Relaxed structures from a DFT study of an ordered monolayer of the carboxylic acid C9H18O2 (R-COOH → RCOO* + ½ H2, R = octyl) on bare TiN(100)

They can include metastable forms, forms that only their symmetry keeps from distorting, and reference structures, such as a clean host or a free molecule. Many lattices were held, and may come from another functional. Learned potentials proposed many of the starting structures, and made any amorphous part.

A slab (18 C, 34 H, 20 N, 4 O and 20 Ti atoms), relaxed in rev-vdW-DF2 with the first 20 atoms held:
96
Lattice="0 10.77 0 -4.1423 -0.8285 0 0 0 36" pbc="T T F"
Ti -2.071 -0.414 1
N 0 0 1
N -2.485 1.657 1
Ti -0.414 2.071 1
Ti -2.9 3.728 1
N -0.828 4.142 1
N -3.314 5.799 1
Ti -1.243 6.213 1
Ti -3.728 7.87 1
N -1.657 8.285 1
N -2.071 -0.414 3.112
Ti 0 0 3.112
Ti -2.485 1.657 3.112
N -0.414 2.071 3.112
N -2.9 3.728 3.112
Ti -0.828 4.142 3.112
Ti -3.314 5.799 3.112
N -1.243 6.214 3.112
N -3.728 7.87 3.112
Ti -1.657 8.285 3.112
N -2.493 1.656 5.239
Ti -0.422 2.07 5.236
Ti -2.909 3.745 5.224
Ti -1.237 6.218 5.235
Ti -3.72 7.87 5.234
Ti -2.073 10.338 5.223
N -0.834 4.144 5.256
N -3.309 5.805 5.26
N -1.65 8.283 5.26
N -0.004 10.768 5.257
Ti -2.5 1.655 7.23
N -2.099 -0.399 7.305
N -2.92 3.704 7.304
N -1.218 6.231 7.315
N -3.696 7.866 7.313
Ti -0.011 0.001 7.373
N -0.429 2.069 7.366
Ti -0.84 4.14 7.368
Ti -3.293 5.799 7.374
Ti -1.639 8.294 7.374
O -1.165 4.261 9.415
O -3.012 5.582 9.412
O -1.452 8.602 9.404
O -0.254 10.528 9.424
C -2.127 4.872 9.998
C -0.903 9.586 10
H -3.389 2.861 11.309
C -2.246 4.699 11.492
C -1.078 9.681 11.502
H -1.661 2.61 11.623
H -2.234 7.872 11.68
H -1.923 10.382 11.66
H -3.056 5.352 11.85
C -2.528 3.24 11.893
H -0.187 10.175 11.928
H -1.304 5.036 11.96
H -0.516 7.66 11.997
C -1.368 8.343 12.177
H -3.905 1.264 13.313
C -2.824 3.143 13.39
H -3.7 3.782 13.624
C -1.629 8.469 13.677
H -2.197 1.1 13.754
H -2.714 6.608 13.821
H -2.504 9.128 13.844
C -3.094 1.731 13.908
H -1.979 3.582 13.959
H -0.992 6.467 14.191
H -0.771 8.971 14.171
C -1.879 7.115 14.341
H -0.351 0.643 15.395
C -3.477 1.73 15.39
H -0.246 3.175 15.525
C -2.202 7.191 15.832
H -2.797 -0.263 15.893
H -3.239 5.293 15.9
C -3.719 0.344 15.986
H -2.683 2.241 15.968
H -3.102 7.818 15.979
H -1.527 5.194 16.324
H -1.378 7.705 16.366
C -2.436 5.815 16.457
C -0.006 1.222 17.454
H -0.938 1.814 17.535
H -0.974 10.036 17.503
C -2.803 5.859 17.941
H -3.387 0.945 18.036
H -3.802 3.919 17.992
H -3.721 6.463 18.069
H -3.431 9.197 18.07
C -0.222 10.61 18.07
H -2.092 3.866 18.476
C -3.015 4.467 18.537
H -2.009 6.388 18.499
H -0.573 -0.089 19.112
H -3.312 4.516 19.597

A slab (18 C, 34 H, 20 N, 4 O and 20 Ti atoms), relaxed in rev-vdW-DF2 with the first 20 atoms held:
96
Lattice="5.7992 3.3138 0 -3.3138 5.7992 0 0 0 36" pbc="T T F"
N 0 0 1
Ti -0.414 2.071 1
N 1.657 2.485 1
Ti 3.728 2.9 1
N -0.828 4.142 1
Ti 1.243 4.556 1
N 3.314 4.971 1
Ti -1.243 6.213 1
N 0.828 6.628 1
Ti 2.9 7.042 1
Ti 0 0 3.112
N -0.414 2.071 3.112
Ti 1.657 2.485 3.112
N 3.728 2.9 3.112
Ti -0.828 4.142 3.112
N 1.243 4.557 3.112
Ti 3.314 4.971 3.112
N -1.243 6.213 3.112
Ti 0.828 6.628 3.112
N 2.9 7.042 3.112
Ti -0.387 2.064 5.227
Ti 3.719 2.873 5.227
Ti 1.217 4.564 5.227
N 3.314 4.971 5.239
Ti -1.241 6.215 5.244
Ti 2.907 7.068 5.227
N 1.658 2.489 5.263
N 5.796 3.316 5.26
N -0.83 4.139 5.26
N 0.832 6.626 5.265
Ti 3.313 4.969 7.214
N -0.43 2.046 7.316
N 3.704 2.914 7.315
N 1.257 4.581 7.307
N 2.925 7.026 7.308
Ti 1.64 2.484 7.385
Ti -0.815 4.137 7.379
N -1.241 6.217 7.381
Ti 0.829 6.647 7.39
Ti 2.482 9.103 7.376
O 1.413 2.786 9.432
O -0.549 3.926 9.418
O 1.141 6.863 9.443
O 2.287 8.82 9.408
C 0.485 3.449 10.004
C 1.834 7.784 10
H 2.669 4.344 11.385
H -1.931 5.631 11.394
C 0.602 3.723 11.485
H 2.753 6.646 11.51
C 2.19 7.599 11.459
H 0.116 4.696 11.663
H 2.446 2.705 12.002
H -0.014 2.966 12.013
C 2.026 3.725 12.039
H 1.256 7.423 12.023
H -0.07 0.542 12.095
C -2.782 5.415 12.065
H -1.706 4.124 13.426
H 4.084 5.014 13.409
H -0.554 6.371 13.411
C 2.053 4.275 13.465
C -2.281 5.07 13.466
H 1.574 5.274 13.474
H 1.329 1.301 14.15
H 3.925 3.397 14.11
H 1.426 3.635 14.118
C 3.448 4.395 14.072
C -1.407 6.158 14.086
H 2.658 8.184 14.136
H -0.293 4.853 15.401
H 2.948 6.005 15.424
H -0.344 2.449 15.459
C 3.428 5.008 15.472
C -0.881 5.788 15.472
H 0.835 7.106 15.462
C -0.992 1.83 16.112
H 2.783 4.391 16.128
H -1.739 5.559 16.135
C -0.028 6.877 16.118
H 2.696 2.013 16.183
H 5.287 4.148 16.162
H -1.471 3.459 17.446
H 1.11 5.595 17.432
C -1.032 2.447 17.51
C 0.482 6.501 17.51
H 1.043 3.116 17.552
H 2.142 7.915 17.556
H 4.083 5.17 18.149
H -0.376 6.223 18.149
C 0.345 2.525 18.168
C 1.276 7.624 18.176
H 0.782 1.519 18.29
H 3.965 2.723 18.314
H 0.298 2.996 19.162
H 1.661 7.324 19.163

A slab (18 C, 34 H, 20 N, 4 O and 20 Ti atoms), relaxed in rev-vdW-DF2 with the first 20 atoms held:
96
Lattice="0 10.77 0 -4.1423 -0.8285 0 0 0 36" pbc="T T F"
Ti -2.071 -0.414 1
N 0 0 1
N -2.485 1.657 1
Ti -0.414 2.071 1
Ti -2.9 3.728 1
N -0.828 4.142 1
N -3.314 5.799 1
Ti -1.243 6.213 1
Ti -3.728 7.87 1
N -1.657 8.285 1
N -2.071 -0.414 3.112
Ti 0 0 3.112
Ti -2.485 1.657 3.112
N -0.414 2.071 3.112
N -2.9 3.728 3.112
Ti -0.828 4.142 3.112
Ti -3.314 5.799 3.112
N -1.243 6.214 3.112
N -3.728 7.87 3.112
Ti -1.657 8.285 3.112
Ti -2.077 -0.416 5.236
N -0.005 -0.001 5.239
Ti -0.423 2.088 5.223
Ti -2.893 3.733 5.234
Ti -1.234 6.213 5.235
Ti -3.729 7.852 5.224
N -2.49 1.658 5.255
N -0.823 4.148 5.26
N -3.307 5.797 5.26
N -1.66 8.282 5.258
Ti -0.013 -0.002 7.231
N -0.433 2.047 7.304
N -2.873 3.745 7.316
N -1.21 6.209 7.316
N -3.755 7.886 7.306
N -2.084 -0.417 7.367
Ti -2.495 1.654 7.368
Ti -0.807 4.141 7.375
Ti -3.294 5.808 7.374
Ti -1.667 8.284 7.374
O -2.818 1.774 9.416
O -0.526 3.92 9.412
O -3.112 6.118 9.406
O -1.916 8.046 9.429
C -3.782 2.384 9.998
C -2.574 7.109 10.002
H -0.919 1.214 11.319
C -3.9 2.211 11.492
C -2.782 7.219 11.499
H -3.333 0.117 11.618
H -3.682 7.855 11.625
H -3.772 5.314 11.66
H -0.565 3.698 11.849
C -0.05 1.584 11.895
H -1.939 7.785 11.931
H -2.955 2.544 11.96
H -2.064 5.275 12.094
C -2.987 5.876 12.197
H -1.456 10.404 13.32
C -0.334 1.489 13.394
H -1.196 2.143 13.637
C -3.359 6.01 13.674
H -3.89 9.372 13.741
H -0.034 4.843 13.795
H -0.179 7.382 13.76
C -0.629 0.08 13.908
H -3.618 1.08 13.957
H -2.608 6.632 14.202
H -2.497 4.138 14.331
C -3.479 4.653 14.369
C -0.996 0.08 15.394
H -2.076 8.971 15.396
H -1.885 0.724 15.545
C -3.958 4.72 15.818
H -0.555 3.517 15.866
H -0.811 6.032 15.851
H -0.376 8.828 15.863
H -0.178 0.559 15.968
C -1.274 9.465 15.98
H -3.281 5.37 16.407
H -3.041 2.866 16.456
C -4.042 3.342 16.476
H -2.711 7.59 17.48
C -1.678 9.511 17.456
H -2.584 10.137 17.562
H -1.14 2.137 17.949
C -0.418 4.197 17.914
H -1.42 4.665 17.928
H -1.023 7.509 18.032
H -0.886 10.023 18.034
C -1.936 8.127 18.052
C -0.49 2.804 18.541
H -3.91 4.021 18.526
H -3.633 1.51 18.585
H -2.276 8.191 19.098
H -0.89 2.837 19.567

A slab (9 C, 17 H, 12 N, 2 O and 12 Ti atoms), relaxed in rev-vdW-DF2 with the first 12 atoms held:
52
Lattice="-3.3138 5.7992 0 -4.1423 -0.8285 0 0 0 36" pbc="T T F"
Ti -2.071 -0.414 1
N 0 0 1
Ti -4.557 1.243 1
N -2.485 1.657 1
N -4.971 3.314 1
Ti -2.9 3.728 1
N -2.071 -0.414 3.112
Ti 0 0 3.112
N -4.557 1.243 3.112
Ti -2.485 1.657 3.112
Ti -4.971 3.314 3.112
N -2.9 3.728 3.112
N -0.001 0 5.248
Ti -4.555 1.265 5.23
Ti -2.9 3.707 5.231
Ti -5.385 5.384 5.248
N -2.481 1.652 5.259
N -4.975 3.319 5.262
Ti -3.314 5.798 7.245
N -4.531 1.231 7.315
N -2.924 3.741 7.319
Ti -2.479 1.662 7.374
Ti -4.982 3.313 7.382
N -5.386 5.384 7.386
O -2.213 1.905 9.418
O -5.156 3.005 9.434
C -5.658 1.976 10.004
H -3.678 0.451 11.06
H -1.072 0.426 11.301
C -5.363 1.753 11.468
C -4.597 0.435 11.675
H -4.781 2.608 11.847
H -2.177 2.545 12.021
H -5.882 4.685 12.767
H -3.276 4.68 13.036
C -4.238 0.208 13.142
C -6.799 4.701 13.388
H -3.623 1.056 13.507
H -1.018 1.049 13.756
H -4.749 3.172 14.523
H -2.141 3.161 14.784
C -6.432 4.492 14.858
C -5.675 3.193 15.13
H -2.505 -0.451 15.205
H -3.211 5.341 15.471
H -3.62 1.665 16.284
H -1.014 1.651 16.573
C -5.317 2.999 16.604
C -4.556 1.7 16.866
H -4.712 3.861 16.945
H -6.243 3.019 17.209
H -4.294 1.586 17.93

A slab (9 C, 17 H, 12 N, 2 O and 12 Ti atoms), relaxed in rev-vdW-DF2 with the first 12 atoms held:
52
Lattice="-3.3138 5.7992 0 -4.1423 -0.8285 0 0 0 36" pbc="T T F"
Ti -2.071 -0.414 1
N 0 0 1
Ti -4.557 1.243 1
N -2.485 1.657 1
N -4.971 3.314 1
Ti -2.9 3.728 1
N -2.071 -0.414 3.112
Ti 0 0 3.112
N -4.557 1.243 3.112
Ti -2.485 1.657 3.112
Ti -4.971 3.314 3.112
N -2.9 3.728 3.112
Ti -4.554 1.242 5.248
N -2.484 1.657 5.248
Ti -2.909 3.748 5.23
Ti -5.377 5.366 5.231
N -4.14 -0.822 5.262
N -4.973 3.307 5.259
Ti -2.484 1.655 7.244
N -2.054 -0.393 7.321
N -2.918 3.708 7.315
Ti -4.132 -0.826 7.382
N -4.555 1.241 7.385
Ti -4.98 3.317 7.374
O -5.319 3.436 9.419
O -7.167 4.755 9.435
C -6.308 3.999 10.005
H -3.376 2.652 11.02
H -1.642 2.465 11.354
C -6.496 3.682 11.469
C -2.555 2.999 11.677
H -3.222 5.076 11.843
H -5.601 4.018 12.024
H -3.837 0.767 12.705
H -2.119 0.636 13.102
C -2.879 2.66 13.13
C -3.054 1.163 13.38
H -3.805 3.189 13.434
H -2.08 3.051 13.79
H -3.461 5.526 14.452
C -3.409 0.84 14.832
H -5.887 4.643 14.872
C -3.53 -0.655 15.123
H -4.364 1.339 15.093
H -2.646 1.281 15.501
H -3.924 3.693 16.205
C -7.212 4.838 16.575
H -2.211 3.663 16.677
H -0.717 0.36 16.815
C -3.175 4.168 16.859
H -3.145 -0.506 17.245
H -3.465 3.969 17.903

A slab (9 C, 17 H, 12 N, 2 O and 12 Ti atoms), relaxed in rev-vdW-DF2 with the first 12 atoms held:
52
Lattice="-3.3138 5.7992 0 -4.1423 -0.8285 0 0 0 36" pbc="T T F"
Ti -2.071 -0.414 1
N 0 0 1
Ti -4.557 1.243 1
N -2.485 1.657 1
N -4.971 3.314 1
Ti -2.9 3.728 1
N -2.071 -0.414 3.112
Ti 0 0 3.112
N -4.557 1.243 3.112
Ti -2.485 1.657 3.112
Ti -4.971 3.314 3.112
N -2.9 3.728 3.112
Ti -4.556 1.244 5.248
N -2.486 1.657 5.245
Ti -2.907 3.744 5.231
Ti -5.378 5.369 5.23
N -4.14 -0.823 5.258
N -4.974 3.309 5.262
Ti -2.488 1.659 7.243
N -2.053 -0.393 7.314
N -2.918 3.708 7.319
N -4.558 1.244 7.385
Ti -4.981 3.312 7.382
Ti -7.448 4.968 7.373
O -5.259 3.537 9.435
O -7.11 4.851 9.413
C -6.117 4.298 10
H -1.904 0.835 11.126
H -3.654 0.713 11.363
C -5.942 4.616 11.468
C -2.684 0.329 11.726
H -4.992 4.179 11.817
H -6.763 4.124 12.023
H -2.204 2.795 12.9
C -2.512 0.673 13.205
H -3.882 2.334 13.218
H -1.479 0.437 13.53
C -2.835 2.132 13.521
H -3.177 0.025 13.809
H -6.761 3.808 14.759
C -2.664 2.486 14.998
H -4.234 3.971 15.038
H -1.598 2.394 15.285
C -3.174 3.882 15.351
H -3.207 1.743 15.614
H -3.896 -0.238 16.636
C -3.056 4.219 16.838
H -1.363 -0.12 16.896
H -6.137 3.326 17.145
C -3.613 5.6 17.179
H -3.589 3.447 17.425
H -0.221 0.023 18.255

A slab (18 C, 34 H, 28 N, 4 O and 28 Ti atoms), relaxed in rev-vdW-DF2 with the first 28 atoms held:
112
Lattice="-5.7992 7.4561 0 -5.7992 -3.3138 0 0 0 36" pbc="T T F"
Ti -6.214 -1.243 1
N -4.142 -0.829 1
Ti -2.071 -0.414 1
N 0 0 1
N -6.628 0.828 1
Ti -4.557 1.243 1
N -2.485 1.657 1
N -9.113 2.485 1
Ti -7.042 2.9 1
N -4.971 3.314 1
Ti -2.9 3.728 1
Ti -9.527 4.556 1
N -7.456 4.971 1
Ti -5.385 5.385 1
N -6.214 -1.243 3.112
Ti -4.142 -0.829 3.112
N -2.071 -0.414 3.112
Ti 0 0 3.112
Ti -6.628 0.828 3.112
N -4.557 1.243 3.112
Ti -2.485 1.657 3.112
Ti -9.113 2.485 3.112
N -7.042 2.9 3.112
Ti -4.971 3.314 3.112
N -2.9 3.728 3.112
N -9.527 4.557 3.112
Ti -7.456 4.971 3.112
N -5.385 5.385 3.112
Ti -6.233 -1.242 5.232
N -4.14 -0.827 5.246
Ti -2.051 -0.391 5.229
Ti -8.682 0.415 5.232
Ti -4.555 1.244 5.231
Ti -7.064 2.875 5.234
N -4.974 3.313 5.246
Ti -9.545 4.544 5.218
N -7.457 4.971 5.242
Ti -5.367 5.398 5.217
N -5.799 -3.312 5.257
N -6.623 0.826 5.265
N -2.491 1.66 5.266
N -9.114 2.483 5.257
Ti -4.134 -0.813 7.23
Ti -4.979 3.299 7.233
Ti -7.457 4.97 7.225
N -6.186 -1.257 7.311
N -2.929 3.74 7.318
N -9.508 4.581 7.315
N -5.405 5.361 7.312
N -2.07 -0.422 7.38
Ti -6.646 0.832 7.388
N -4.555 1.244 7.373
Ti -2.479 1.658 7.393
Ti -9.124 2.494 7.373
N -7.046 2.907 7.394
Ti -11.586 4.136 7.373
O -6.76 0.475 9.423
O -2.247 1.923 9.442
O -9.437 2.641 9.437
O -11.294 3.95 9.422
C -7.263 -0.549 10
C -10.399 3.249 10.014
H -4.759 -0.895 10.946
C -6.858 -0.798 11.439
H -7.544 3.055 11.432
H -5.287 0.691 11.504
C -10.555 3.118 11.512
C -5.403 -0.391 11.694
H -1.228 1.449 11.654
H -5.719 5.903 11.659
H -9.276 1.407 11.822
H -10.72 4.133 11.912
H -7.54 -0.223 12.095
C -9.444 2.403 12.271
H -2.842 -0.706 12.432
C -8.108 3.149 12.379
H -8.296 4.231 12.532
H -5.28 3.008 12.827
C -4.897 -0.734 13.093
H -3.357 0.778 13.235
H -5.001 -1.82 13.279
C -3.437 -0.325 13.287
H -9.82 2.221 13.292
H -7.177 1.517 13.454
C -7.283 2.614 13.554
C -5.897 3.232 13.719
H -5.99 4.335 13.76
H -5.531 -0.242 13.857
H -6.574 6.78 13.896
H -3.161 3.03 14.273
H -7.857 2.773 14.488
C -2.816 -0.827 14.589
H -8.654 5.523 14.61
C -1.371 -0.368 14.778
H -1.334 0.739 14.794
H -5.14 1.63 14.964
C -5.183 2.736 14.981
C -3.769 3.288 15.161
H -3.81 4.392 15.189
H -3.427 -0.488 15.449
H -10.251 3.454 15.357
H -5.792 3.001 15.868
H -6.524 5.435 16.009
C -6.511 6.541 16.044
C -10.876 3.724 16.225
H -5.048 -2.634 16.319
H -3.005 1.679 16.426
C -3.078 2.779 16.425
H -7.855 -0.131 16.518
H -1.319 -0.631 16.923
H -10.404 3.296 17.123
H -3.638 3.075 17.327

A slab (18 C, 34 H, 28 N, 4 O and 28 Ti atoms), relaxed in rev-vdW-DF2 with the first 28 atoms held:
112
Lattice="-5.7992 7.4561 0 -5.7992 -3.3138 0 0 0 36" pbc="T T F"
Ti -6.214 -1.243 1
N -4.142 -0.829 1
Ti -2.071 -0.414 1
N 0 0 1
N -6.628 0.828 1
Ti -4.557 1.243 1
N -2.485 1.657 1
N -9.113 2.485 1
Ti -7.042 2.9 1
N -4.971 3.314 1
Ti -2.9 3.728 1
Ti -9.527 4.556 1
N -7.456 4.971 1
Ti -5.385 5.385 1
N -6.214 -1.243 3.112
Ti -4.142 -0.829 3.112
N -2.071 -0.414 3.112
Ti 0 0 3.112
Ti -6.628 0.828 3.112
N -4.557 1.243 3.112
Ti -2.485 1.657 3.112
Ti -9.113 2.485 3.112
N -7.042 2.9 3.112
Ti -4.971 3.314 3.112
N -2.9 3.728 3.112
N -9.527 4.557 3.112
Ti -7.456 4.971 3.112
N -5.385 5.385 3.112
Ti -6.195 -1.242 5.23
Ti -2.07 -0.414 5.232
Ti -8.678 0.433 5.237
Ti -4.577 1.225 5.215
N -2.487 1.66 5.245
Ti -7.063 2.882 5.234
N -4.971 3.314 5.244
Ti -9.548 4.556 5.229
N -7.456 4.968 5.245
Ti -5.365 5.403 5.217
N -4.137 -0.828 5.256
N -0.005 0 5.26
N -6.628 0.825 5.264
N -9.114 2.49 5.263
Ti -2.479 1.654 7.233
Ti -4.971 3.314 7.226
Ti -7.46 4.975 7.232
N -6.228 -1.262 7.318
N -4.542 1.27 7.306
N -9.514 4.579 7.313
N -5.402 5.359 7.316
Ti -4.151 -0.817 7.367
N -2.069 -0.414 7.377
Ti -6.629 0.828 7.386
Ti -9.117 2.48 7.388
N -7.036 2.909 7.378
N -2.906 3.719 7.393
Ti -5.797 7.441 7.381
O -4.38 -0.552 9.412
O -6.297 0.669 9.445
O -9.374 2.744 9.431
O -11.28 3.977 9.431
C -5.272 0.149 10.003
C -10.247 3.486 10.003
H -3.663 2.023 10.702
H -8.635 5.446 10.898
H -7.827 3.926 11.344
H -5.15 2.655 11.433
C -9.994 3.847 11.447
C -5.016 0.481 11.452
C -4.368 1.881 11.546
C -8.662 4.6 11.611
H -10.832 4.465 11.802
H -4.328 -0.271 11.866
H -5.959 0.461 12.022
H -9.968 2.92 12.047
H -8.351 0.514 12.156
H -1.368 -0.717 12.468
H -2.757 1.347 12.866
C -3.602 2.063 12.855
C -8.495 5.128 13.035
C -3.064 3.477 13.073
H -6.337 5.309 13.093
H -3.913 4.172 13.231
C -7.226 5.952 13.246
H -3.572 -1.704 13.295
H -4.25 1.782 13.707
H -6.993 2.117 13.668
H -8.51 4.285 13.75
H -5.781 -2.595 14.137
H -7.033 -0.41 14.066
C -7.906 0.243 14.265
C -7.42 1.656 14.583
C -7.17 6.591 14.635
H -2.248 -0.199 14.762
H -10.813 3.407 14.786
H -8.288 2.285 14.861
C -5.894 7.385 14.905
H -5.499 3.616 15.126
H -2.602 3.132 15.161
H -5.513 1.079 15.42
H -7.277 5.803 15.403
C -6.381 1.704 15.705
H -4.439 -1.16 15.818
C -5.91 3.124 16.024
C -5.86 -2.744 16.293
H -6.731 -2.07 16.4
H -6.748 3.743 16.384
H -9.489 4.829 16.48
C -4.57 -1.968 16.557
H -6.803 1.237 16.614
H -5.13 3.132 16.8
H -5.987 7.238 17.059
H -4.562 -1.51 17.559

A slab (18 C, 34 H, 28 N, 4 O and 28 Ti atoms), relaxed in rev-vdW-DF2 with the first 28 atoms held:
112
Lattice="-5.7992 7.4561 0 -5.7992 -3.3138 0 0 0 36" pbc="T T F"
Ti -6.214 -1.243 1
N -4.142 -0.829 1
Ti -2.071 -0.414 1
N 0 0 1
N -6.628 0.828 1
Ti -4.557 1.243 1
N -2.485 1.657 1
N -9.113 2.485 1
Ti -7.042 2.9 1
N -4.971 3.314 1
Ti -2.9 3.728 1
Ti -9.527 4.556 1
N -7.456 4.971 1
Ti -5.385 5.385 1
N -6.214 -1.243 3.112
Ti -4.142 -0.829 3.112
N -2.071 -0.414 3.112
Ti 0 0 3.112
Ti -6.628 0.828 3.112
N -4.557 1.243 3.112
Ti -2.485 1.657 3.112
Ti -9.113 2.485 3.112
N -7.042 2.9 3.112
Ti -4.971 3.314 3.112
N -2.9 3.728 3.112
N -9.527 4.557 3.112
Ti -7.456 4.971 3.112
N -5.385 5.385 3.112
Ti -6.213 -1.247 5.232
N -4.14 -0.833 5.249
Ti -2.056 -0.431 5.219
Ti -8.673 0.436 5.219
Ti -4.582 1.234 5.229
N -2.492 1.654 5.242
Ti -7.058 2.907 5.226
N -4.968 3.318 5.242
Ti -9.527 4.542 5.24
Ti -5.384 5.399 5.229
N -5.796 -3.312 5.26
N -6.627 0.83 5.265
N -9.116 2.485 5.258
N -7.455 4.969 5.262
Ti -4.16 -0.829 7.243
Ti -2.486 1.652 7.226
Ti -4.966 3.306 7.225
N -2.099 -0.402 7.311
N -7.023 2.921 7.315
N -2.91 3.697 7.317
N -5.361 5.365 7.318
N -6.224 -1.242 7.379
Ti -6.636 0.832 7.395
N -4.552 1.243 7.389
Ti -9.1 2.479 7.373
N -9.528 4.563 7.374
Ti -7.45 4.985 7.38
Ti -5.794 7.44 7.377
O -8.822 2.282 9.401
O -6.047 7.197 9.408
O -6.884 1.11 9.473
O -7.301 5.302 9.451
C -7.809 1.81 10.016
C -6.773 6.33 10.003
H -2.182 1.034 10.762
H -3.376 -0.202 11.221
H -9.015 3.817 11.296
C -7.097 6.63 11.445
C -2.406 0.247 11.507
C -7.685 2.15 11.492
H -6.73 2.7 11.601
H -6.188 7.029 11.922
H -9.781 2.38 11.958
C -8.856 2.985 12.004
H -7.413 5.715 11.969
H -7.553 1.21 12.06
H -3.577 2.638 12.183
C -2.5 0.893 12.888
H -4.606 1.399 12.914
H -4.16 -2.227 12.971
C -3.631 1.913 13.02
H -1.534 1.389 13.11
C -8.679 3.553 13.412
H -7.729 4.119 13.469
H -2.625 0.109 13.661
H -10.783 3.889 13.771
H -4.83 4.339 13.765
C -9.844 4.476 13.776
H -8.591 2.737 14.156
C -3.583 2.665 14.352
H -2.641 3.245 14.408
H -5.172 -0.598 14.507
H -5.709 3.013 14.535
C -4.77 3.598 14.586
H -2.975 -1.68 15.137
C -9.721 5.204 15.113
H -3.535 1.93 15.18
H -6.04 -1.877 15.366
C -5.094 -1.301 15.361
H -6.068 5.948 15.395
C -4.704 4.328 15.929
H -9.657 4.469 15.94
H -6.228 1.177 16.008
H -9.586 1.63 15.964
H -6.846 4.591 16.239
C -5.929 5.202 16.196
C -4.987 -0.497 16.657
H -4.035 0.067 16.656
H -4.6 3.582 16.739
H -7.116 -0.078 16.899
C -6.159 0.467 16.85
H -5.844 5.747 17.149
H -4.93 -1.192 17.515
H -6.058 1.055 17.776
